Relaxed surfaces of AlScLi2Mg12O16 (R-3m)

Miller indices refer to the conventional cell with roughly a = 5.9 Å, c = 29.1 Å. A slab's termination, or an adsorbate's site, needn't be the most stable one. Unless it was free, the lattice is the bulk crystal's, which may come from another functional.

A (10-14) slab (3 Al, 6 Li, 36 Mg, 48 O and 3 Sc atoms), relaxed in r2SCAN with the first 32 atoms held:
96
Lattice="5.9393 0 0 0 11.8753 0 0 0 25.5759" pbc="T T F"
Li 2.97 8.942 11.649
O 1.47 1.475 11.67
O 4.47 1.475 11.67
Li 2.97 2.926 11.704
Mg 0 3.004 11.668
O 1.382 4.56 11.672
O 4.557 4.56 11.672
Al 0 5.934 11.677
Mg 2.97 5.934 11.677
O 1.382 7.309 11.682
O 4.557 7.309 11.682
Mg 0 8.864 11.686
O 1.47 10.394 11.683
O 4.47 10.394 11.683
Sc 0 11.872 11.677
Mg 2.97 11.872 11.677
O 0 5.942 13.626
Mg 1.472 4.476 13.749
Mg 4.468 4.476 13.749
Mg 1.485 1.482 13.776
Mg 4.454 1.482 13.776
O 0 2.966 13.777
O 2.97 2.975 13.791
O 2.97 5.936 13.776
Mg 1.485 7.42 13.776
Mg 4.454 7.42 13.776
O 0 8.903 13.777
Mg 1.498 10.363 13.804
Mg 4.441 10.363 13.804
O 0 11.864 13.761
O 2.97 11.874 13.776
O 2.97 8.897 13.927
Sc 2.97 8.889 7.438
O 1.516 10.363 7.442
O 4.423 10.363 7.442
Mg 2.97 0.064 7.482
O 1.628 1.642 7.486
O 4.311 1.642 7.486
Mg 0 2.973 7.489
O 1.619 4.312 7.498
O 4.32 4.312 7.498
Mg 2.97 5.871 7.502
Li 0 5.995 7.494
O 1.507 7.424 7.456
O 4.432 7.424 7.456
Mg 0 8.893 7.5
Li 0 11.795 7.507
Al 2.97 2.98 7.659
O 2.97 2.979 9.531
O 2.97 8.892 9.498
O 0 0.002 9.585
Mg 1.489 1.503 9.562
Mg 4.45 1.503 9.562
O 0 2.968 9.592
Mg 1.478 4.456 9.594
Mg 4.462 4.456 9.594
O 2.97 5.939 9.587
Mg 1.475 7.393 9.588
Mg 4.464 7.393 9.588
O 0 8.903 9.576
Mg 1.488 10.388 9.554
Mg 4.451 10.388 9.554
O 2.97 11.868 9.582
O 0 5.931 9.722
Li 0 0.047 15.863
O 1.505 1.497 15.877
O 4.434 1.497 15.877
Mg 0 2.973 15.88
Sc 2.97 2.979 15.896
O 1.497 4.452 15.87
O 4.443 4.452 15.87
Li 0 5.894 15.889
Mg 2.97 5.973 15.871
O 1.586 7.526 15.865
O 4.354 7.526 15.865
Mg 0 8.9 15.872
Al 2.97 8.896 15.878
O 1.594 10.271 15.871
O 4.346 10.271 15.871
Mg 2.97 11.838 15.88
Mg 1.46 7.405 17.921
Mg 4.48 7.405 17.921
O 2.97 8.899 17.852
Mg 1.459 10.403 17.92
Mg 4.481 10.403 17.92
Mg 1.447 1.434 17.966
Mg 4.492 1.434 17.966
O 0 2.969 17.989
O 2.97 2.972 18.009
Mg 1.447 4.503 17.968
Mg 4.492 4.503 17.968
O 2.97 5.941 17.985
O 0 8.903 17.981
O 2.97 11.868 17.987
O 0 5.952 18.076
O 0 11.858 18.073

A (10-17) slab (4 Al, 8 Li, 48 Mg, 64 O and 4 Sc atoms), relaxed in r2SCAN with the first 45 atoms held:
128
Lattice="5.9393 0 0 -2.9697 15.4282 0 0 0 27.8512" pbc="T T F"
Li 2.97 0.538 11.919
Mg 0 0.603 11.863
Mg -1.498 8.265 11.916
Mg 1.498 8.265 11.916
O 0 6.853 12.287
O -1.5 14.56 12.282
O 1.5 14.56 12.282
O 2.97 6.888 12.433
Mg 1.485 5.425 12.69
Mg 4.454 5.425 12.69
Mg 0 13.139 12.69
Sc 2.97 13.139 12.69
O 0 3.963 12.948
O 2.97 3.998 13.093
O -1.5 11.719 13.099
O 1.5 11.719 13.099
Mg 1.472 2.586 13.465
Mg 4.468 2.586 13.465
Mg 2.97 10.248 13.517
Li 0 10.313 13.461
O 0 1.139 13.903
O 2.97 1.153 13.914
O -1.588 8.75 13.937
O 1.588 8.75 13.937
Mg 0 7.426 14.306
Al 2.97 7.426 14.306
Mg -1.485 15.14 14.306
Mg 1.485 15.14 14.306
O 1.588 6.102 14.676
O 4.352 6.102 14.676
O 0 13.712 14.71
O 2.97 13.699 14.698
Mg 2.97 4.604 15.095
Mg -1.472 12.266 15.148
Mg 1.472 12.266 15.148
Li 0 4.539 15.152
O 1.5 3.133 15.514
O 4.439 3.133 15.514
O 2.97 10.854 15.519
O 0 10.889 15.665
Mg 0 1.712 15.922
Sc 2.97 1.712 15.922
Mg -1.485 9.426 15.922
Mg 1.485 9.426 15.922
O 2.97 7.964 16.18
O 1.576 0.409 7.424
O 0.011 8.125 7.407
Mg 1.385 6.839 7.902
Mg 4.57 6.843 7.903
Mg 3.048 14.626 7.863
O 2.976 5.668 8.044
O 1.262 13.785 7.957
Al -0.263 14.677 8.039
O 0.005 5.494 8.302
O -1.432 13.337 8.316
Mg 1.508 4.221 8.725
Mg 4.43 4.227 8.729
Mg -0.002 11.955 8.676
Li 3.099 11.818 8.789
O 1.488 10.603 9.032
O 2.978 2.864 9.066
O -1.454 10.539 9.072
O -0.026 2.859 9.183
Sc 0.02 9.112 9.152
Mg 1.464 1.45 9.264
Mg 2.983 9.211 9.543
Mg 4.417 1.501 9.57
O -0.005 15.404 9.704
O 1.531 7.706 9.768
O 4.437 7.697 9.772
O 2.906 15.413 9.772
Mg -0.002 6.235 10.326
Li 2.978 6.355 10.292
Mg -1.512 13.972 10.324
Mg 1.464 14.026 10.271
O 0.018 12.589 10.65
O 4.547 4.747 10.711
O 1.39 4.751 10.704
O 2.949 12.587 10.659
Al 0.009 3.419 11.097
Mg 2.949 3.422 11.113
Mg -1.436 11.079 11.1
Mg 1.462 11.102 11.086
O 1.365 2.092 11.403
O 0.014 9.652 11.388
O 4.55 2.098 11.451
O 2.976 9.71 11.478
O 1.509 0.292 16.239
O 4.45 0.291 16.277
O -0.002 8.01 16.279
Mg 1.476 6.597 16.715
Mg 4.465 6.592 16.709
Mg -0.024 14.29 16.74
Li 3.029 14.39 16.741
O 2.981 5.142 17.106
O -1.391 12.748 17.132
O 1.379 12.74 17.13
O -0.002 5.181 17.19
Al 0 11.449 17.501
Mg 2.966 11.421 17.539
Mg 1.499 3.716 17.564
Mg 4.455 3.713 17.599
O 3.014 2.27 17.928
O -1.394 10.136 17.908
O 1.389 10.135 17.91
O -0.032 2.296 17.983
Li 2.963 8.385 18.214
Mg 4.509 0.764 18.295
Mg -0.002 8.633 18.564
O 4.445 7.141 18.704
O 1.484 7.166 18.695
O 0.032 14.855 18.707
Mg 1.512 0.87 18.787
O 2.97 14.808 18.764
Mg 2.983 5.764 19.104
Mg -1.491 13.504 19.057
Mg 1.505 13.488 19.057
Sc 0.006 5.827 19.175
O -0.004 12.123 19.365
O 1.493 4.49 19.523
O 4.527 4.349 19.626
O 2.965 11.914 19.627
Mg -1.36 10.745 19.878
Mg 1.351 10.741 19.88
Mg 0.15 3.065 19.981
Li 2.737 3.069 20.068
O -0.007 9.501 20.368
O 1.438 1.807 20.454
